Relaxed structures from a DFT study of these cases:
- interstitial O in W (Im-3m)
- a neutral W vacancy in W (Im-3m)
- O trapped at a vacancy in W (Im-3m)
- O migration by the interstitial mechanism in W (Im-3m)

They can include metastable forms, forms that only their symmetry keeps from distorting, and reference structures, such as a clean host or a free molecule. Many lattices were held, and may come from another functional. Learned potentials proposed many of the starting structures, and made any amorphous part.

A supercell (1 O and 108 W atoms), relaxed in r2SCAN:
109
Lattice="-9.5187 0 -9.5187 9.5187 -9.5187 0 -9.5187 -9.5187 0" pbc="T T T"
O -9.518 -17.45 -8.641
W -7.729 -17.45 -7.875
W -11.112 -14.274 -7.928
W -7.925 -14.274 -7.928
W -4.752 -14.275 -7.933
W -14.271 -11.107 -7.933
W -11.104 -11.104 -7.935
W -7.933 -11.104 -7.935
W -4.766 -11.107 -7.933
W -1.593 -11.108 -7.928
W -14.235 -7.932 -7.931
W -11.099 -7.932 -7.935
W -7.939 -7.932 -7.935
W -4.802 -7.932 -7.931
W -1.791 -7.932 -7.874
W -11.104 -4.759 -7.935
W -7.933 -4.759 -7.935
W -4.766 -4.756 -7.933
W -7.925 -1.589 -7.928
W -6.31 -15.851 -6.323
W -9.519 -12.685 -6.347
W -6.346 -12.69 -6.346
W -3.173 -12.692 -6.346
W -12.684 -9.52 -6.344
W -9.519 -9.52 -6.349
W -6.353 -9.52 -6.344
W -3.208 -9.531 -6.323
W 0 -9.54 -6.295
W -12.684 -6.343 -6.344
W -9.519 -6.344 -6.349
W -6.353 -6.343 -6.344
W -3.208 -6.333 -6.323
W 0.001 -6.323 -6.296
W -9.519 -3.179 -6.347
W -6.346 -3.174 -6.346
W -3.173 -3.171 -6.346
W -6.311 -0.012 -6.323
W -4.743 -17.451 -4.752
W -7.931 -14.278 -4.759
W -4.753 -14.273 -4.753
W -1.586 -14.274 -4.764
W -11.104 -11.109 -4.764
W -7.933 -11.109 -4.764
W -4.765 -11.11 -4.753
W -1.587 -11.104 -4.759
W 1.588 -11.104 -4.759
W -11.1 -7.932 -4.765
W -7.937 -7.932 -4.766
W -4.775 -7.932 -4.752
W -1.591 -7.932 -4.75
W 1.592 -7.932 -4.751
W -7.933 -4.755 -4.764
W -4.765 -4.754 -4.753
W -1.587 -4.759 -4.759
W -4.753 -1.591 -4.753
W -3.172 -15.861 -3.176
W -6.341 -12.696 -3.177
W -3.177 -12.686 -3.177
W 0 -12.679 -3.18
W -9.519 -9.524 -3.183
W -6.347 -9.521 -3.176
W -3.175 -9.518 -3.17
W 0 -9.512 -3.166
W 3.176 -9.518 -3.17
W 0 -6.351 -3.166
W -9.518 -6.34 -3.183
W -6.347 -6.343 -3.176
W -3.175 -6.346 -3.17
W 3.175 -6.345 -3.17
W -6.341 -3.167 -3.177
W -3.177 -3.178 -3.177
W 0 -3.185 -3.18
W -3.172 -0.002 -3.176
W -1.607 -17.451 -1.632
W -4.761 -14.275 -1.588
W -1.598 -14.25 -1.607
W 1.598 -14.25 -1.607
W -7.921 -11.132 -1.607
W -4.757 -11.107 -1.588
W -1.588 -11.101 -1.59
W 1.588 -11.101 -1.59
W 4.758 -11.107 -1.588
W -7.911 -7.931 -1.632
W -4.75 -7.932 -1.587
W -1.587 -7.932 -1.585
W 1.587 -7.932 -1.585
W 4.751 -7.932 -1.587
W -4.757 -4.757 -1.588
W -1.588 -4.762 -1.59
W 1.588 -4.762 -1.59
W -1.598 -1.613 -1.607
W 0 -15.713 -0.063
W 0 -0.15 -0.061
W -3.182 -15.857 -0.006
W -3.173 -12.687 0.001
W 0 -12.666 -0.002
W 3.174 -12.687 0.001
W -6.336 -9.525 -0.006
W -3.168 -9.518 0
W 0 -9.515 0.001
W 3.168 -9.518 0
W 6.337 -9.525 -0.006
W -6.336 -6.339 -0.006
W -3.168 -6.345 0
W 0 -6.348 0.001
W 3.169 -6.345 0
W -3.173 -3.176 0
W 0 -3.197 -0.002
W 3.174 -3.176 0.001

A supercell (1 O and 108 W atoms), relaxed in r2SCAN:
109
Lattice="-9.5187 0 -9.5187 9.5187 -9.5187 0 -9.5187 -9.5187 0" pbc="T T T"
W -12.695 -12.697 -9.517
W -9.525 -12.689 -9.517
W -12.694 -9.519 -9.512
W -9.525 -9.519 -9.512
W -12.695 -6.342 -9.517
W -9.525 -6.349 -9.517
W -7.883 -17.273 -7.932
W -11.111 -14.271 -7.932
W -4.759 -14.265 -7.932
W -7.937 -14.244 -7.932
W -14.277 -11.112 -7.932
W -11.111 -11.106 -7.932
W -7.94 -11.1 -7.932
W -4.771 -11.1 -7.932
W -1.641 -11.127 -7.932
O 0.782 -9.52 -7.932
W -14.278 -7.927 -7.932
W -11.111 -7.932 -7.932
W -7.94 -7.938 -7.932
W -4.771 -7.938 -7.932
W -1.641 -7.911 -7.932
W -11.111 -4.767 -7.932
W -7.937 -4.794 -7.932
W -4.759 -4.774 -7.932
W -7.883 -1.765 -7.932
W -12.694 -9.519 -6.351
W -9.525 -9.519 -6.352
W -3.176 -15.86 -6.346
W -6.333 -15.834 -6.334
W -9.525 -12.689 -6.347
W -6.35 -12.687 -6.344
W -3.181 -12.691 -6.344
W -0.012 -12.7 -6.337
W -15.825 -9.519 -6.323
W -6.354 -9.519 -6.345
W -3.188 -9.519 -6.339
W -6.35 -6.351 -6.344
W -9.525 -6.349 -6.347
W -3.181 -6.347 -6.344
W -0.012 -6.338 -6.337
W -6.333 -3.204 -6.334
W -3.176 -3.178 -6.346
W -0.064 -9.519 -6.165
W -4.766 -17.45 -4.76
W -7.94 -14.272 -4.757
W -4.762 -14.273 -4.755
W -1.596 -14.281 -4.758
W -11.115 -11.107 -4.764
W -7.94 -11.104 -4.763
W -4.77 -11.105 -4.754
W 1.584 -11.114 -4.751
W -11.115 -7.931 -4.764
W -7.94 -7.934 -4.763
W -4.77 -7.933 -4.754
W 1.584 -7.924 -4.751
W -7.94 -4.766 -4.757
W -4.761 -4.765 -4.755
W -1.596 -4.757 -4.758
W -4.766 -1.588 -4.76
W -1.614 -11.117 -4.728
W -1.614 -7.921 -4.728
W -3.186 -15.86 -3.178
W -0.007 -15.863 -3.179
W -6.351 -12.693 -3.175
W -3.186 -12.696 -3.167
W -0.007 -12.694 -3.166
W 3.167 -12.693 -3.17
W -9.529 -9.519 -3.209
W -6.354 -9.519 -3.181
W -3.188 -9.519 -3.158
W 3.164 -9.519 -3.164
W -6.351 -6.345 -3.175
W -3.186 -6.342 -3.167
W -0.007 -6.344 -3.166
W 3.167 -6.345 -3.17
W -3.186 -3.178 -3.178
W -0.007 -3.175 -3.179
W -3.188 0 -3.187
W -0.01 -9.519 -3.136
W -1.615 -17.439 -1.617
W -4.761 -14.284 -1.59
W -1.596 -14.276 -1.587
W 1.579 -14.272 -1.588
W -7.935 -11.114 -1.594
W -4.766 -11.107 -1.585
W -1.597 -11.107 -1.581
W 1.579 -11.104 -1.582
W 4.748 -11.105 -1.59
W -7.935 -7.925 -1.594
W -4.766 -7.932 -1.585
W -1.597 -7.931 -1.581
W 1.579 -7.934 -1.582
W 4.748 -7.934 -1.59
W -4.762 -4.754 -1.59
W -1.596 -4.762 -1.587
W 1.579 -4.766 -1.588
W -1.615 -1.599 -1.617
W -9.583 -9.519 -0.18
W -0.012 -15.857 -0.008
W 3.186 -15.834 -0.011
W 3.168 -12.687 0
W 6.338 -12.691 0
W -6.306 -9.519 -0.021
W 3.165 -9.519 0
W 6.331 -9.519 -0.006
W 3.168 -6.351 0
W 6.338 -6.347 0
W -0.012 -3.181 -0.008
W 3.186 -3.204 -0.011

A supercell (1 O and 107 W atoms), relaxed in r2SCAN:
108
Lattice="-9.5187 0 -9.5187 9.5187 -9.5187 0 -9.5187 -9.5187 0" pbc="T T T"
W -1.535 -11.078 -7.96
W -1.534 -7.96 -7.96
W -7.939 -17.458 -7.939
W -11.108 -14.286 -7.931
W -7.932 -14.273 -7.929
W -4.76 -14.278 -7.934
W -14.274 -11.105 -7.932
W -11.107 -11.109 -7.929
W -7.939 -11.107 -7.931
W -4.769 -11.111 -7.927
W -14.274 -7.933 -7.932
W -11.107 -7.929 -7.929
W -7.939 -7.931 -7.931
W -4.769 -7.927 -7.927
W -11.108 -4.753 -7.931
W -7.932 -4.765 -7.929
W -4.76 -4.76 -7.934
W -7.939 -1.58 -7.939
W -6.354 -15.872 -6.353
W -3.163 -12.681 -6.357
W -3.163 -9.519 -6.356
W -3.163 -6.357 -6.357
W -0.001 -6.356 -6.356
W -9.52 -3.163 -6.356
W -6.354 -3.166 -6.353
W -3.179 -15.859 -6.34
W -9.522 -12.695 -6.342
W -6.343 -12.7 -6.338
W -15.863 -9.519 -6.349
W -12.69 -9.519 -6.341
W -9.52 -9.519 -6.342
W -6.348 -9.519 -6.345
W 0.033 -9.519 -6.338
W -9.522 -6.343 -6.342
W -6.343 -6.338 -6.338
W -3.179 -3.179 -6.34
W -4.76 -17.453 -4.759
W -7.931 -14.278 -4.759
W -4.756 -14.278 -4.759
W -1.583 -14.278 -4.759
W -11.108 -11.106 -4.752
W -7.932 -11.108 -4.764
W -4.76 -11.104 -4.759
W -1.589 -11.106 -4.766
W 1.586 -11.108 -4.754
W -11.108 -7.932 -4.752
W -7.932 -7.93 -4.764
W -4.76 -7.935 -4.759
W -1.589 -7.932 -4.766
W 1.586 -7.93 -4.754
W -7.931 -4.76 -4.759
W -4.756 -4.76 -4.759
W -1.583 -4.76 -4.759
W -4.76 -1.585 -4.759
W -6.343 -15.857 -3.18
W -3.163 -15.876 -3.161
W -6.354 -12.685 -3.165
W -3.179 -12.698 -3.178
W -0.004 -12.695 -3.176
W -9.486 -9.519 -3.181
W -6.344 -9.519 -3.17
W -3.172 -9.519 -3.177
W -0.001 -9.519 -3.176
W 3.17 -9.519 -3.173
W -9.52 -6.356 -3.163
W -6.354 -6.353 -3.165
W -3.179 -6.34 -3.178
W -0.004 -6.343 -3.176
W -6.343 -3.181 -3.181
W -3.163 -3.162 -3.161
W -0.001 -3.163 -3.162
W -3.163 0 -3.162
W -1.534 -17.479 -1.558
W -4.76 -14.278 -1.584
W -1.589 -14.285 -1.587
W 1.586 -14.273 -1.589
W -7.939 -11.099 -1.58
W -4.756 -11.105 -1.586
W -1.588 -11.109 -1.589
W 1.58 -11.107 -1.587
W 4.75 -11.111 -1.591
W -7.939 -7.939 -1.58
W -4.756 -7.933 -1.586
W -1.588 -7.93 -1.589
W 1.58 -7.931 -1.587
W 4.75 -7.927 -1.591
W -4.76 -4.76 -1.584
W -1.589 -4.753 -1.587
W 1.586 -4.765 -1.589
W -1.534 -1.558 -1.558
W 0.033 -15.857 0
W -6.344 -12.689 0
W -3.172 -12.696 0
W -0.001 -12.695 0
W 3.17 -12.693 0
W -6.375 -9.519 0
W -3.183 -9.519 0
W -0.013 -9.519 0
W 3.134 -9.519 0
W 6.193 -9.519 0.001
O 8.251 -9.519 0.001
W 6.356 -6.356 0
W -6.344 -6.349 0
W -3.172 -6.342 0
W -0.001 -6.343 0
W 3.17 -6.345 0
W -3.162 -3.163 0
W 0.033 -3.181 0
